Relaxed structures: Pbcn Mo2C(101) on P-62m CaAgP(0001)

2 cells of Mo2C(101) on 2 of CaAgP(0001), with [10-1] along [2-1-10]; the film is strained by +0.3% and −0.4% in the plane and +0.1% along its normal. The learned potential PET-MAD placed the film on the substrate, for up to three pairs of terminations. DFT then relaxed up to 6 Å on each side of the interface, with the rest of the substrate held and the rest of the film rigid, and the same atoms of each slab alone.

The interface (36 Ag, 28 C, 36 Ca, 56 Mo and 36 P atoms), relaxed in r2SCAN+rVV10:
192
Lattice="-3.502 6.0656 0 -10.506 -6.0656 0 0 0 50.4" pbc="T T F"
P -3.456 5.986 6.61
Ca -11.176 0.155 6.934
Ca -1.363 2.352 6.927
Ca -5.054 3.696 6.932
P -10.489 -1.998 8.705
P -3.533 2.02 8.704
Ag -9.596 -4.498 8.806
Ag -6.054 -1.65 8.828
Ag -1.813 -0.003 8.813
P -10.486 2.023 8.818
P -7.011 4.027 8.819
Ag -2.637 4.568 8.782
Ag -8.789 0.01 8.951
Ag -6.121 1.554 8.95
Ca -8.446 -2.533 10.836
P -6.974 -0.049 10.757
Ca -4.09 -0.021 10.839
Ca -1.463 2.529 10.846
Ca -11.149 0.009 10.878
P -0.017 0.028 10.872
Ca -8.446 2.492 10.876
Ca -4.941 3.591 10.878
Ag -9.627 -4.543 12.931
P -7.004 -4.044 12.931
P -10.506 -2.022 12.931
P -3.502 -2.022 12.931
Ag -6.125 -1.523 12.931
Ag -8.762 0 12.931
Ag -1.758 0 12.931
Ag -6.125 1.523 12.931
P -3.502 2.022 12.931
Ag -2.623 4.543 12.931
Ca -8.449 -2.502 15.017
Ca -11.119 0 15.017
P -7.004 0 15.017
Ca -4.115 0 15.017
P 0 0 15.017
Ca -8.449 2.502 15.017
Ca -1.445 2.502 15.017
Ca -4.947 3.563 15.017
Ag -9.627 -4.543 17.103
P -7.004 -4.044 17.103
P -10.506 -2.022 17.103
P -3.502 -2.022 17.103
Ag -6.125 -1.523 17.103
Ag -8.762 0 17.103
Ag -1.758 0 17.103
Ag -6.125 1.523 17.103
P -3.502 2.022 17.103
Ag -2.623 4.543 17.103
Ca -8.449 -2.502 19.19
Ca -11.119 0 19.19
P -7.004 0 19.19
Ca -4.115 0 19.19
P 0 0 19.19
Ca -8.449 2.502 19.19
Ca -1.445 2.502 19.19
Ca -4.947 3.563 19.19
Ag -9.627 -4.543 21.276
P -7.004 -4.044 21.276
P -10.506 -2.022 21.276
P -3.502 -2.022 21.276
Ag -6.125 -1.523 21.276
Ag -8.762 0 21.276
Ag -1.758 0 21.276
Ag -6.125 1.523 21.276
P -3.502 2.022 21.276
Ag -2.623 4.543 21.276
Ca -8.449 -2.502 23.362
Ca -11.119 0 23.362
P -7.004 0 23.362
Ca -4.115 0 23.362
P 0 0 23.362
Ca -8.449 2.502 23.362
Ca -1.445 2.502 23.362
Ca -4.947 3.563 23.362
Ag -9.627 -4.543 25.449
P -7.004 -4.044 25.449
P -10.506 -2.022 25.449
P -3.502 -2.022 25.449
Ag -6.125 -1.523 25.449
Ag -8.762 0 25.449
Ag -1.758 0 25.449
Ag -6.125 1.523 25.449
P -3.502 2.022 25.449
Ag -2.623 4.543 25.449
P -10.547 -5.989 27.424
Ca -8.42 -2.554 27.422
Ca -4.084 -0.052 27.415
Ca -11.118 -0.063 27.483
Ca -8.437 2.483 27.479
Ca -4.906 3.51 27.47
P -7.023 0.035 27.586
Ca -1.472 2.524 28.288
P -10.504 1.957 29.393
P -6.977 4.02 29.408
Ag -6.139 -1.409 29.476
Ag -9.399 -5.286 29.647
Ag -1.289 -0.577 29.555
Ag -8.734 0.014 29.693
Ag -6.136 1.549 29.757
P -11.144 -1.443 30.264
P -3.663 2.992 30.255
Ca -8.741 -2.694 30.917
Ca -3.718 0.259 30.897
Ca -8.558 2.623 31.391
Mo -10.832 0.546 31.704
Mo -5.566 3.651 31.774
Ag -3.405 5.543 31.863
P -6.404 -0.988 31.997
Mo -3.396 2.771 32.911
Mo -11.204 -1.861 32.951
Mo -8.599 -0.295 32.978
Mo -5.926 1.192 33.068
C -9.201 -2.271 33.171
C -12.112 0.007 33.21
C -3.83 0.793 33.166
C -6.96 3.04 33.164
Mo -9.578 -4.284 33.599
Mo -4.424 -1.21 33.628
Mo -7.196 -2.786 33.701
Mo -1.932 0.119 33.681
Mo -5.512 3.732 34.642
Mo -13.273 -0.89 34.697
Mo -10.735 0.726 34.679
Mo -8.042 2.155 34.714
C -10.924 -5.188 34.929
C -5.681 -2.154 35.016
C -8.743 0.153 34.954
C -3.483 3.182 34.953
Mo -11.934 -3.36 35.192
Mo -9.343 -1.87 35.262
Mo -6.704 -0.326 35.275
Mo -4.085 1.174 35.258
Mo -9.563 -4.557 36.417
Mo -6.937 -3.019 36.435
Mo -1.685 0.028 36.404
Mo -4.298 -1.506 36.451
C -10.618 -2.764 36.711
C -5.351 0.29 36.737
C -11.019 1.05 36.728
C -5.759 4.101 36.719
Mo -11.653 -0.946 37
Mo -9.008 0.526 37.025
Mo -6.405 2.102 36.997
Mo -3.75 3.573 36.998
Mo -11.817 -3.631 38.204
Mo -9.209 -2.089 38.176
Mo -6.564 -0.598 38.204
Mo -3.956 0.943 38.176
C -7.192 -2.607 38.476
C -12.859 -1.837 38.475
C -1.939 0.425 38.476
C -7.606 1.195 38.475
Mo -13.895 -0.036 38.737
Mo -8.642 2.996 38.737
Mo -11.252 1.45 38.768
Mo -5.999 4.482 38.768
Mo -8.892 0.318 39.896
Mo -3.639 3.35 39.896
Mo -11.519 -1.256 39.965
Mo -6.266 1.777 39.965
C -9.457 -1.681 40.217
C -12.508 0.568 40.232
C -4.204 1.352 40.217
C -7.255 3.601 40.232
Mo -10.036 -3.708 40.473
Mo -7.428 -2.177 40.503
Mo -4.782 -0.675 40.473
Mo -2.175 0.856 40.503
Mo -13.711 -0.334 41.734
Mo -11.074 1.193 41.738
Mo -8.458 2.699 41.734
Mo -5.821 4.225 41.738
C -11.284 -4.594 41.954
C -6.031 -1.561 41.954
C -9.069 0.71 42.042
C -3.816 3.743 42.042
Mo -12.324 -2.781 42.121
Mo -7.071 0.251 42.121
Mo -9.614 -1.289 42.243
Mo -4.361 1.744 42.243
Mo -7.401 -2.626 43.17
Mo -2.148 0.407 43.17
Mo -9.964 -3.807 43.306
Mo -4.711 -0.774 43.306
C -11.048 -2.099 43.639
C -5.795 0.933 43.639
Mo -12.017 -0.312 43.683
Mo -6.765 2.72 43.683
C -8.004 -4.438 43.856
C -2.751 -1.405 43.856

The slab of P-62m CaAgP(0001) alone (36 Ag, 36 Ca and 36 P atoms), relaxed in r2SCAN+rVV10:
108
Lattice="-3.502 6.0656 0 -10.506 -6.0656 0 0 0 38.4" pbc="T T F"
P -3.456 5.986 6.622
Ca -11.176 0.155 6.946
Ca -1.363 2.352 6.939
Ca -5.054 3.696 6.945
P -10.489 -1.998 8.717
P -3.533 2.02 8.716
Ag -9.596 -4.498 8.818
Ag -6.054 -1.65 8.84
Ag -1.813 -0.003 8.825
P -10.486 2.023 8.83
P -7.011 4.027 8.831
Ag -2.637 4.568 8.794
Ag -8.789 0.01 8.963
Ag -6.121 1.554 8.963
Ca -8.446 -2.533 10.848
P -6.974 -0.049 10.769
Ca -11.149 0.009 10.89
Ca -4.09 -0.021 10.851
P -0.017 0.028 10.884
Ca -8.446 2.492 10.889
Ca -1.463 2.529 10.858
Ca -4.941 3.591 10.89
Ag -9.627 -4.543 12.943
P -7.004 -4.044 12.943
P -10.506 -2.022 12.943
P -3.502 -2.022 12.943
Ag -6.125 -1.523 12.943
Ag -8.762 0 12.943
Ag -1.758 0 12.943
Ag -6.125 1.523 12.943
P -3.502 2.022 12.943
Ag -2.623 4.543 12.943
Ca -8.449 -2.502 15.029
Ca -11.119 0 15.029
P -7.004 0 15.029
Ca -4.115 0 15.029
P 0 0 15.029
Ca -8.449 2.502 15.029
Ca -1.445 2.502 15.029
Ca -4.947 3.563 15.029
Ag -9.627 -4.543 17.116
P -7.004 -4.044 17.116
P -10.506 -2.022 17.116
P -3.502 -2.022 17.116
Ag -6.125 -1.523 17.116
Ag -8.762 0 17.116
Ag -1.758 0 17.116
Ag -6.125 1.523 17.116
P -3.502 2.022 17.116
Ag -2.623 4.543 17.116
Ca -8.449 -2.502 19.202
Ca -11.119 0 19.202
P -7.004 0 19.202
Ca -4.115 0 19.202
P 0 0 19.202
Ca -8.449 2.502 19.202
Ca -1.445 2.502 19.202
Ca -4.947 3.563 19.202
Ag -9.627 -4.543 21.288
P -7.004 -4.044 21.288
P -10.506 -2.022 21.288
P -3.502 -2.022 21.288
Ag -6.125 -1.523 21.288
Ag -8.762 0 21.288
Ag -1.758 0 21.288
Ag -6.125 1.523 21.288
P -3.502 2.022 21.288
Ag -2.623 4.543 21.288
Ca -8.449 -2.502 23.375
Ca -11.119 0 23.375
P -7.004 0 23.375
Ca -4.115 0 23.375
P 0 0 23.375
Ca -8.449 2.502 23.375
Ca -1.445 2.502 23.375
Ca -4.947 3.563 23.375
Ag -9.627 -4.543 25.461
P -7.004 -4.044 25.461
P -10.506 -2.022 25.461
P -3.502 -2.022 25.461
Ag -6.125 -1.523 25.461
Ag -8.762 0 25.461
Ag -1.758 0 25.461
Ag -6.125 1.523 25.461
P -3.502 2.022 25.461
Ag -2.623 4.543 25.461
Ca -8.435 -2.47 27.525
P -7.02 0.028 27.514
Ca -4.149 0.004 27.525
Ca -1.436 2.488 27.524
Ca -11.099 -0.023 27.568
Ca -8.457 2.518 27.561
Ca -4.935 3.535 27.568
P -3.476 6.022 27.621
Ag -9.617 -4.511 29.432
Ag -1.79 0.006 29.432
Ag -2.554 4.424 29.541
P -10.515 -2.047 29.582
Ag -6.137 -1.5 29.608
Ag -8.82 -0.006 29.584
Ag -6.089 1.57 29.587
P -3.474 2.018 29.583
P -7.023 -4.039 29.695
P -3.495 -2.003 29.695
Ca -8.544 -2.377 31.454
Ca -4.173 0.146 31.455
Ca -8.36 2.35 31.475
P -6.952 -0.087 31.745

The strained slab of Pbcn Mo2C(101) alone (28 C and 56 Mo atoms), relaxed in r2SCAN+rVV10:
84
Lattice="-3.502 6.0656 0 -10.506 -6.0656 0 0 0 25.6" pbc="T T F"
Mo -10.56 0.997 6.955
Mo -5.308 4.03 6.954
C -9.144 -2.331 7.661
C -3.891 0.702 7.661
Mo -8.586 -0.359 7.776
C -12.151 0.01 7.766
Mo -3.334 2.674 7.776
C -6.898 3.042 7.766
Mo -11.146 -1.847 7.924
Mo -5.893 1.186 7.924
Mo -9.59 -4.267 8.371
Mo -7.244 -2.892 8.421
Mo -4.337 -1.234 8.371
Mo -1.991 0.141 8.421
Mo -13.33 -0.911 9.322
Mo -8.077 2.122 9.322
Mo -10.745 0.598 9.446
Mo -5.492 3.631 9.446
C -10.937 -5.225 9.678
C -5.684 -2.192 9.678
C -8.703 0.091 9.74
C -3.45 3.124 9.74
Mo -11.904 -3.361 9.937
Mo -6.651 -0.329 9.937
Mo -9.296 -1.935 10.016
Mo -4.044 1.097 10.016
Mo -9.556 -4.596 11.162
Mo -6.906 -3.056 11.163
Mo -4.303 -1.563 11.163
Mo -1.653 -0.023 11.163
C -10.587 -2.791 11.468
C -5.334 0.242 11.467
C -11.008 1.018 11.5
C -5.755 4.051 11.5
Mo -11.656 -0.998 11.758
Mo -8.98 0.499 11.765
Mo -6.403 2.034 11.757
Mo -3.727 3.532 11.765
Mo -9.183 -2.143 12.928
Mo -3.93 0.889 12.928
Mo -11.791 -3.685 12.956
Mo -6.538 -0.652 12.956
C -7.167 -2.661 13.228
C -12.834 -1.891 13.227
C -1.914 0.371 13.228
C -7.581 1.141 13.227
Mo -13.87 -0.09 13.488
Mo -11.227 1.396 13.519
Mo -8.617 2.942 13.488
Mo -5.974 4.428 13.519
Mo -8.867 0.264 14.648
Mo -3.614 3.296 14.648
Mo -11.493 -1.31 14.717
Mo -6.24 1.723 14.717
C -9.432 -1.735 14.969
C -12.483 0.514 14.984
C -4.179 1.298 14.969
C -7.23 3.547 14.984
Mo -10.01 -3.762 15.225
Mo -4.757 -0.729 15.225
Mo -7.403 -2.231 15.255
Mo -2.15 0.802 15.255
Mo -13.686 -0.388 16.486
Mo -11.049 1.139 16.49
Mo -8.433 2.645 16.486
Mo -5.796 4.171 16.49
C -11.259 -4.648 16.706
C -6.006 -1.615 16.706
C -9.043 0.656 16.794
C -3.79 3.688 16.794
Mo -12.299 -2.835 16.872
Mo -7.046 0.197 16.872
Mo -9.588 -1.343 16.995
Mo -4.335 1.69 16.995
Mo -7.376 -2.68 17.922
Mo -2.123 0.353 17.922
Mo -9.939 -3.861 18.057
Mo -4.686 -0.828 18.057
C -11.023 -2.153 18.391
Mo -11.992 -0.367 18.434
C -5.77 0.879 18.391
Mo -6.739 2.666 18.434
C -7.979 -4.492 18.608
C -2.726 -1.459 18.608

The interface (36 Ag, 28 C, 36 Ca, 56 Mo and 36 P atoms), relaxed in r2SCAN+rVV10:
192
Lattice="-3.502 6.0656 0 -10.506 -6.0656 0 0 0 50.4" pbc="T T F"
P -3.456 5.986 6.542
Ca -11.176 0.155 6.866
Ca -1.363 2.352 6.859
Ca -5.054 3.696 6.864
P -10.489 -1.998 8.637
P -3.533 2.02 8.636
Ag -9.596 -4.498 8.738
Ag -1.813 -0.003 8.745
P -10.486 2.023 8.75
Ag -2.637 4.568 8.714
Ag -6.054 -1.65 8.76
P -7.011 4.027 8.751
Ag -8.789 0.01 8.883
Ag -6.121 1.554 8.882
P -6.974 -0.049 10.689
Ca -8.446 -2.533 10.768
Ca -11.149 0.009 10.81
Ca -4.09 -0.021 10.771
P -0.017 0.028 10.804
Ca -8.446 2.492 10.808
Ca -1.463 2.529 10.778
Ca -4.941 3.591 10.81
Ag -9.627 -4.543 12.862
P -7.004 -4.044 12.862
P -10.506 -2.022 12.862
P -3.502 -2.022 12.862
Ag -6.125 -1.523 12.862
Ag -8.762 0 12.862
Ag -1.758 0 12.862
Ag -6.125 1.523 12.862
P -3.502 2.022 12.862
Ag -2.623 4.543 12.862
Ca -8.449 -2.502 14.949
Ca -11.119 0 14.949
P -7.004 0 14.949
Ca -4.115 0 14.949
P 0 0 14.949
Ca -8.449 2.502 14.949
Ca -1.445 2.502 14.949
Ca -4.947 3.563 14.949
Ag -9.627 -4.543 17.035
P -7.004 -4.044 17.035
P -10.506 -2.022 17.035
P -3.502 -2.022 17.035
Ag -6.125 -1.523 17.035
Ag -8.762 0 17.035
Ag -1.758 0 17.035
Ag -6.125 1.523 17.035
P -3.502 2.022 17.035
Ag -2.623 4.543 17.035
Ca -8.449 -2.502 19.122
Ca -11.119 0 19.122
P -7.004 0 19.122
Ca -4.115 0 19.122
P 0 0 19.122
Ca -8.449 2.502 19.122
Ca -1.445 2.502 19.122
Ca -4.947 3.563 19.122
Ag -9.627 -4.543 21.208
P -7.004 -4.044 21.208
P -10.506 -2.022 21.208
P -3.502 -2.022 21.208
Ag -6.125 -1.523 21.208
Ag -8.762 0 21.208
Ag -1.758 0 21.208
Ag -6.125 1.523 21.208
P -3.502 2.022 21.208
Ag -2.623 4.543 21.208
Ca -8.449 -2.502 23.295
Ca -11.119 0 23.295
P -7.004 0 23.295
Ca -4.115 0 23.295
P 0 0 23.295
Ca -8.449 2.502 23.295
Ca -1.445 2.502 23.295
Ca -4.947 3.563 23.295
Ag -9.627 -4.543 25.381
P -7.004 -4.044 25.381
P -10.506 -2.022 25.381
P -3.502 -2.022 25.381
Ag -6.125 -1.523 25.381
Ag -8.762 0 25.381
Ag -1.758 0 25.381
Ag -6.125 1.523 25.381
P -3.502 2.022 25.381
Ag -2.623 4.543 25.381
Ca -4.142 -0.022 27.306
P -10.51 -6.032 27.429
P -6.987 -0.01 27.398
Ca -8.412 2.423 27.384
Ca -4.935 3.627 27.389
Ca -8.454 -2.512 27.451
Ca -11.15 -0.057 27.506
Ca -11.92 -3.51 27.621
P -3.407 -1.878 29.223
Ag -6.164 -1.525 29.325
P -10.441 1.986 29.359
Ag -9.579 -4.642 29.518
Ag -1.427 -0.039 29.608
Ag -8.981 -0.136 29.686
P -10.586 -2.1 29.753
P -2.678 2.471 30.544
Ag -5.132 3.343 30.72
Ca -8.213 2.475 31.025
P -6.93 -0.096 31.249
Ca -3.963 0.001 31.157
Ag -13.257 -0.945 31.268
Ca -8.354 -2.778 31.381
Mo -3.36 2.694 32.831
Mo -11.042 -1.896 32.949
C -10.582 0.143 32.942
Mo -8.549 -0.185 33.018
C -5.357 3.13 33.027
C -10.078 -3.667 33.05
Mo -5.878 1.073 33.193
C -4.856 -0.702 33.254
Mo -12.531 0.729 33.478
Mo -4.728 5.07 33.609
Mo -7.274 3.725 33.665
Mo -10.026 1.993 33.777
Mo -11.417 -4.209 34.595
Mo -8.788 -2.751 34.6
Mo -3.463 0.27 34.578
Mo -6.191 -1.249 34.732
C -13.916 0.027 34.861
C -2.969 2.286 34.861
C -8.259 -0.757 34.954
C -8.667 3.026 34.993
Mo -12.858 -1.794 35.131
Mo -10.327 -0.304 35.197
Mo -7.606 1.236 35.249
Mo -4.988 2.813 35.244
Mo -9.228 -5.194 36.375
Mo -6.591 -3.696 36.397
Mo -3.948 -2.164 36.45
Mo -1.29 -0.651 36.353
C -8.612 -3.18 36.639
C -3.318 -0.145 36.626
C -11.698 -0.926 36.668
C -6.386 2.11 36.692
Mo -10.666 -2.75 36.938
Mo -2.783 1.86 36.943
Mo -8.074 -1.172 36.992
Mo -5.379 0.288 36.975
Mo -10.407 -0.046 38.126
Mo -5.154 2.987 38.126
Mo -13.046 -1.534 38.154
Mo -7.793 1.499 38.154
C -12.014 -3.333 38.424
C -6.761 -0.3 38.424
C -9.848 1.959 38.425
C -4.594 4.992 38.425
Mo -10.972 -5.131 38.686
Mo -8.364 -3.585 38.717
Mo -5.719 -2.098 38.686
Mo -3.111 -0.552 38.717
Mo -10.822 -2.446 39.897
Mo -8.158 -0.964 39.871
Mo -5.569 0.587 39.897
Mo -2.905 2.069 39.871
C -9.761 -4.238 40.142
C -4.508 -1.206 40.142
C -10.172 -0.458 40.187
C -4.919 2.575 40.187
Mo -12.224 0.042 40.424
Mo -6.971 3.075 40.424
Mo -9.604 1.541 40.459
Mo -4.351 4.574 40.459
Mo -8.513 -3.395 41.643
Mo -3.26 -0.362 41.643
Mo -11.098 -4.822 41.673
Mo -5.845 -1.789 41.673
C -7.922 -1.35 41.916
C -13.589 -0.574 41.916
C -2.669 1.683 41.916
C -8.336 2.459 41.916
Mo -12.558 -2.36 42.132
Mo -7.305 0.673 42.132
Mo -9.935 -0.798 42.248
Mo -4.682 2.235 42.248
Mo -9.914 1.828 43.147
Mo -4.661 4.861 43.147
Mo -12.235 0.271 43.272
Mo -6.982 3.304 43.272
Mo -10.383 -3.314 43.716
C -11.352 -1.553 43.654
Mo -5.129 -0.281 43.716
C -6.099 1.48 43.654
Mo -7.602 -1.924 43.792
Mo -2.349 1.109 43.792
C -8.349 -3.837 43.931
C -3.096 -0.804 43.931

The strained slab of Pbcn Mo2C(101) alone (28 C and 56 Mo atoms), relaxed in r2SCAN+rVV10:
84
Lattice="-3.502 6.0656 0 -10.506 -6.0656 0 0 0 25.6" pbc="T T F"
C -10.623 0.068 7.239
C -5.371 3.101 7.239
Mo -8.581 -0.171 7.437
Mo -3.329 2.862 7.437
C -10.105 -3.698 7.528
C -4.853 -0.666 7.528
Mo -11.107 -1.951 7.562
Mo -5.854 1.082 7.563
Mo -12.509 0.717 7.923
Mo -7.256 3.75 7.923
Mo -10.021 1.951 8.083
Mo -4.768 4.984 8.082
Mo -11.434 -4.312 9.038
Mo -8.757 -2.793 8.986
Mo -6.181 -1.279 9.038
Mo -3.504 0.239 8.986
C -8.246 -0.776 9.298
C -13.902 -0.028 9.284
C -2.993 2.256 9.298
C -8.649 3.005 9.284
Mo -10.309 -0.279 9.546
Mo -5.055 2.754 9.546
Mo -12.828 -1.804 9.565
Mo -7.575 1.229 9.565
Mo -9.2 -5.21 10.777
Mo -6.556 -3.687 10.759
Mo -3.947 -2.177 10.778
Mo -1.303 -0.655 10.759
C -8.58 -3.187 11.02
C -3.327 -0.154 11.02
C -11.653 -0.932 11.076
C -6.4 2.101 11.076
Mo -10.63 -2.747 11.348
Mo -8.036 -1.172 11.347
Mo -5.377 0.286 11.348
Mo -2.783 1.861 11.347
Mo -13.03 -1.539 12.537
Mo -10.391 -0.051 12.509
Mo -7.777 1.494 12.537
Mo -5.138 2.982 12.509
C -11.999 -3.339 12.807
C -6.746 -0.306 12.807
C -9.832 1.954 12.809
C -4.579 4.987 12.809
Mo -10.957 -5.136 13.069
Mo -8.348 -3.59 13.1
Mo -5.704 -2.104 13.069
Mo -3.095 -0.558 13.1
Mo -10.806 -2.452 14.28
Mo -8.142 -0.969 14.254
Mo -5.553 0.581 14.28
Mo -2.889 2.063 14.254
C -9.746 -4.244 14.525
C -4.493 -1.211 14.525
C -10.156 -0.464 14.57
C -4.903 2.569 14.57
Mo -12.208 0.036 14.807
Mo -9.588 1.536 14.842
Mo -6.955 3.069 14.807
Mo -4.335 4.568 14.842
Mo -8.498 -3.4 16.026
Mo -3.245 -0.367 16.026
Mo -11.082 -4.828 16.056
Mo -5.829 -1.795 16.056
C -7.907 -1.355 16.299
C -13.573 -0.579 16.299
C -2.654 1.677 16.299
C -8.32 2.454 16.299
Mo -12.543 -2.365 16.515
Mo -7.29 0.667 16.515
Mo -9.92 -0.803 16.631
Mo -4.667 2.229 16.631
Mo -9.898 1.823 17.53
Mo -4.645 4.856 17.53
Mo -12.22 0.266 17.655
Mo -6.967 3.299 17.655
C -11.336 -1.558 18.037
C -6.083 1.475 18.037
Mo -10.367 -3.319 18.099
Mo -5.114 -0.286 18.099
Mo -7.586 -1.929 18.175
Mo -2.333 1.104 18.175
C -8.333 -3.843 18.314
C -3.08 -0.81 18.314

The interface (36 Ag, 28 C, 36 Ca, 56 Mo and 36 P atoms), relaxed in r2SCAN+rVV10:
192
Lattice="-3.502 6.0656 0 -10.506 -6.0656 0 0 0 51.2" pbc="T T F"
P -3.456 5.986 6.776
Ca -11.176 0.155 7.1
Ca -1.363 2.352 7.093
Ca -5.054 3.696 7.098
P -10.489 -1.998 8.871
P -3.533 2.02 8.87
Ag -2.637 4.568 8.948
Ag -9.596 -4.498 8.972
Ag -6.054 -1.65 8.993
Ag -1.813 -0.003 8.979
P -10.486 2.023 8.983
P -7.011 4.027 8.985
Ag -8.789 0.01 9.116
Ag -6.121 1.554 9.116
P -6.974 -0.049 10.922
Ca -8.446 -2.533 11.002
Ca -11.149 0.009 11.044
Ca -4.09 -0.021 11.004
P -0.017 0.028 11.038
Ca -8.446 2.492 11.042
Ca -1.463 2.529 11.012
Ca -4.941 3.591 11.044
Ag -9.627 -4.543 13.096
P -7.004 -4.044 13.096
P -10.506 -2.022 13.096
P -3.502 -2.022 13.096
Ag -6.125 -1.523 13.096
Ag -8.762 0 13.096
Ag -1.758 0 13.096
Ag -6.125 1.523 13.096
P -3.502 2.022 13.096
Ag -2.623 4.543 13.096
Ca -8.449 -2.502 15.183
Ca -11.119 0 15.183
P -7.004 0 15.183
Ca -4.115 0 15.183
P 0 0 15.183
Ca -8.449 2.502 15.183
Ca -1.445 2.502 15.183
Ca -4.947 3.563 15.183
Ag -9.627 -4.543 17.269
P -7.004 -4.044 17.269
P -10.506 -2.022 17.269
P -3.502 -2.022 17.269
Ag -6.125 -1.523 17.269
Ag -8.762 0 17.269
Ag -1.758 0 17.269
Ag -6.125 1.523 17.269
P -3.502 2.022 17.269
Ag -2.623 4.543 17.269
Ca -8.449 -2.502 19.355
Ca -11.119 0 19.355
P -7.004 0 19.355
Ca -4.115 0 19.355
P 0 0 19.355
Ca -8.449 2.502 19.355
Ca -1.445 2.502 19.355
Ca -4.947 3.563 19.355
Ag -9.627 -4.543 21.442
P -7.004 -4.044 21.442
P -10.506 -2.022 21.442
P -3.502 -2.022 21.442
Ag -6.125 -1.523 21.442
Ag -8.762 0 21.442
Ag -1.758 0 21.442
Ag -6.125 1.523 21.442
P -3.502 2.022 21.442
Ag -2.623 4.543 21.442
Ca -8.449 -2.502 23.528
Ca -11.119 0 23.528
P -7.004 0 23.528
Ca -4.115 0 23.528
P 0 0 23.528
Ca -8.449 2.502 23.528
Ca -1.445 2.502 23.528
Ca -4.947 3.563 23.528
Ag -9.627 -4.543 25.615
P -7.004 -4.044 25.615
P -10.506 -2.022 25.615
P -3.502 -2.022 25.615
Ag -6.125 -1.523 25.615
Ag -8.762 0 25.615
Ag -1.758 0 25.615
Ag -6.125 1.523 25.615
P -3.502 2.022 25.615
Ag -2.623 4.543 25.615
Ca -4.151 0.023 27.537
P -13.948 0.011 27.644
Ca -11.939 -3.543 27.726
Ca -11.178 0.046 27.659
P -7.001 -0.004 27.664
Ca -8.448 2.48 27.682
Ca -4.928 3.526 27.684
Ca -8.46 -2.447 27.792
Ag -1.633 -0.033 29.397
P -3.465 -1.727 29.622
P -3.481 1.952 29.556
P -7.315 -4.114 29.704
Ag -5.829 -0.168 30.05
P -10.689 -2.607 30.296
Ag -9.904 -0.209 30.442
Ag -9.655 -5.03 30.51
Ag -5.481 2.733 30.833
Ca -8.684 2.902 31.052
Ag -2.651 3.811 31.07
P -7.617 0.426 31.81
Ca -8.192 -2.348 31.973
Ca -2.898 0.609 31.977
Mo -10.864 -3.299 32.748
C -9.841 -5.069 32.917
C -4.976 1.653 32.924
C -10.312 -1.329 32.989
C -4.563 -2.095 33.11
Mo -5.628 -0.338 33.06
Mo -12.306 -0.755 33.31
Mo -9.633 0.5 33.395
Mo -4.424 3.522 33.444
Mo -6.974 2.188 33.465
Mo -8.421 -4.302 34.45
Mo -3.133 -1.296 34.5
Mo -0.598 0.365 34.503
Mo -5.87 -2.765 34.595
C -7.92 -2.334 34.654
C -2.649 0.713 34.651
C -3.105 4.558 34.697
C -8.378 1.456 34.803
Mo -9.932 -1.812 35.001
Mo -4.646 1.21 35.03
Mo -2.082 2.708 34.956
Mo -7.361 -0.367 35.088
Mo -12.404 -0.655 36.207
Mo -9.76 0.835 36.215
Mo -4.452 3.903 36.203
Mo -7.14 2.366 36.278
C -11.366 -2.469 36.448
C -8.293 -4.71 36.47
C -2.999 -1.677 36.498
C -6.077 0.578 36.493
Mo -10.357 -4.278 36.743
Mo -7.742 -2.709 36.801
Mo -5.082 -1.24 36.785
Mo -2.478 0.334 36.79
Mo -10.108 -1.559 37.93
Mo -4.827 1.482 37.931
Mo -7.473 -0.026 37.967
Mo -2.218 3.019 37.958
C -6.438 -1.815 38.254
C -9.524 0.444 38.255
C -1.185 1.218 38.254
C -4.271 3.477 38.255
Mo -11.542 0.966 38.547
Mo -8.898 2.452 38.516
Mo -6.289 3.998 38.547
Mo -3.645 5.485 38.516
Mo -10.485 -3.963 39.722
Mo -7.839 -2.473 39.692
Mo -5.232 -0.93 39.722
Mo -2.586 0.56 39.692
C -9.861 -1.95 39.967
C -12.934 0.304 39.985
C -4.608 1.083 39.967
C -7.681 3.337 39.985
Mo -11.918 -1.503 40.284
Mo -9.283 0.035 40.308
Mo -6.665 1.53 40.284
Mo -4.03 3.068 40.308
Mo -11.657 1.168 41.448
Mo -6.404 4.2 41.448
Mo -8.988 2.763 41.523
Mo -3.735 5.796 41.523
C -7.558 -2.862 41.712
C -2.305 0.171 41.712
C -8.033 0.903 41.799
C -2.78 3.936 41.799
Mo -9.62 -2.401 41.996
Mo -4.367 0.632 41.996
Mo -6.905 -0.841 42.065
Mo -1.653 2.192 42.065
Mo -11.946 -1.189 43.099
Mo -9.549 0.217 43.106
Mo -6.693 1.844 43.099
Mo -4.296 3.25 43.106
Mo -10.02 -4.834 43.576
Mo -4.767 -1.801 43.576
Mo -7.452 -3.307 43.672
C -11.067 -3.013 43.651
Mo -2.199 -0.274 43.672
C -5.814 0.02 43.651
C -11.483 0.791 43.683
C -6.23 3.823 43.683
Mo -9.529 -2.018 44.486
Mo -4.276 1.015 44.486
